Relaxed crystal structures

V2AgN (P63/mmc), relaxed in r2SCAN:
{"group": "P6_3/mmc", "cell": {"a": 2.919, "c": 13.424}, "sites": [["V", "4f", "1/3", "2/3", 0.5775], ["Ag", "2c", "1/3", "2/3", 0.25], ["N", "2a", 0, 0, 0]]}
